Relaxed crystal structures

CrRuO4 (P21/c), relaxed in r2SCAN:
{"group": "P2_1/c", "cell": {"a": 5.398, "b": 4.566, "c": 5.402, "beta": 113.82}, "sites": [["Cr", "2a", 0, 0, 0], ["Ru", "2d", 0.5, 0, 0.5], ["O", "4e", 0.1495, 0.1946, 0.3515], ["O", "4e", 0.3474, 0.689, 0.6472]]}

FeRuO4 (P21/c), relaxed in r2SCAN:
{"group": "P2_1/c", "cell": {"a": 5.459, "b": 4.518, "c": 5.473, "beta": 113.12}, "sites": [["Fe", "2a", 0, 0, 0], ["Ru", "2d", 0.5, 0, 0.5], ["O", "4e", 0.1606, 0.1985, 0.3542], ["O", "4e", 0.348, 0.7096, 0.6601]]}

MnGeO4 (Pmmm), relaxed in r2SCAN:
{"group": "Pmmm", "cell": {"a": 6.222, "b": 6.229, "c": 2.866}, "sites": [["Mn", "1a", 0, 0, 0], ["Mn", "1d", 0.5, 0, 0.5], ["Ge", "1f", 0.5, 0.5, 0], ["Ge", "1g", 0, 0.5, 0.5], ["O", "2i", 0.3054, 0, 0], ["O", "2k", 0.1941, 0.5, 0], ["O", "2n", 0, 0.1945, 0.5], ["O", "2p", 0.5, 0.3061, 0.5]]}

CrTaO4 (Pmmm), relaxed in r2SCAN:
{"group": "Pmmm", "cell": {"a": 6.578, "b": 6.509, "c": 3.052}, "sites": [["Cr", "1a", 0, 0, 0], ["Cr", "1d", 0.5, 0, 0.5], ["Ta", "1f", 0.5, 0.5, 0], ["Ta", "1g", 0, 0.5, 0.5], ["O", "2i", 0.3051, 0, 0], ["O", "2k", 0.2001, 0.5, 0], ["O", "2n", 0, 0.2039, 0.5], ["O", "2p", 0.5, 0.3075, 0.5]]}

MnGeO4 (Pmn21), relaxed in r2SCAN:
{"group": "Pmn2_1", "cell": {"a": 2.864, "b": 8.807, "c": 4.403}, "sites": [["Mn", "2a", 0, 0.8762, 0], ["Ge", "2a", 0, 0.3744, 0.0023], ["O", "2a", 0, 0.0279, 0.3039], ["O", "2a", 0, 0.7223, 0.6956], ["O", "2a", 0, 0.5281, 0.3086], ["O", "2a", 0, 0.2216, 0.6949]]}

MnGeO4 (P42/m), relaxed in r2SCAN:
{"group": "P4_2/m", "cell": {"a": 8.805, "c": 2.865}, "sites": [["Mn", "4j", 0.2487, 0.0003, 0], ["Ge", "4j", 0.2493, 0.5008, 0], ["O", "4j", 0.4018, 0.1532, 0], ["O", "4j", 0.098, 0.8483, 0], ["O", "4j", 0.4036, 0.6535, 0], ["O", "4j", 0.0963, 0.3472, 0]]}

MnGeO4 (Pmma), relaxed in r2SCAN:
{"group": "Pmma", "cell": {"a": 6.22, "b": 2.866, "c": 12.447}, "sites": [["Mn", "2e", 0.25, 0, 0.1242], ["Mn", "2f", 0.25, 0.5, 0.8757], ["Ge", "2e", 0.25, 0, 0.6258], ["Ge", "2f", 0.25, 0.5, 0.375], ["O", "4i", 0.5549, 0, 0.1247], ["O", "4i", 0.556, 0, 0.625], ["O", "2f", 0.25, 0.5, 0.2218], ["O", "2f", 0.25, 0.5, 0.027], ["O", "2f", 0.25, 0.5, 0.7225], ["O", "2f", 0.25, 0.5, 0.5283]]}

MnGeO4 (P2/c), relaxed in r2SCAN:
{"group": "P2/c", "cell": {"a": 4.297, "b": 5.325, "c": 4.783, "beta": 90.41}, "sites": [["Ge", "2f", 0.5, 0.6515, 0.25], ["Mn", "2e", 0, 0.146, 0.25], ["O", "4g", 0.2343, 0.8869, 0.4206], ["O", "4g", 0.2677, 0.3844, 0.4216]]}
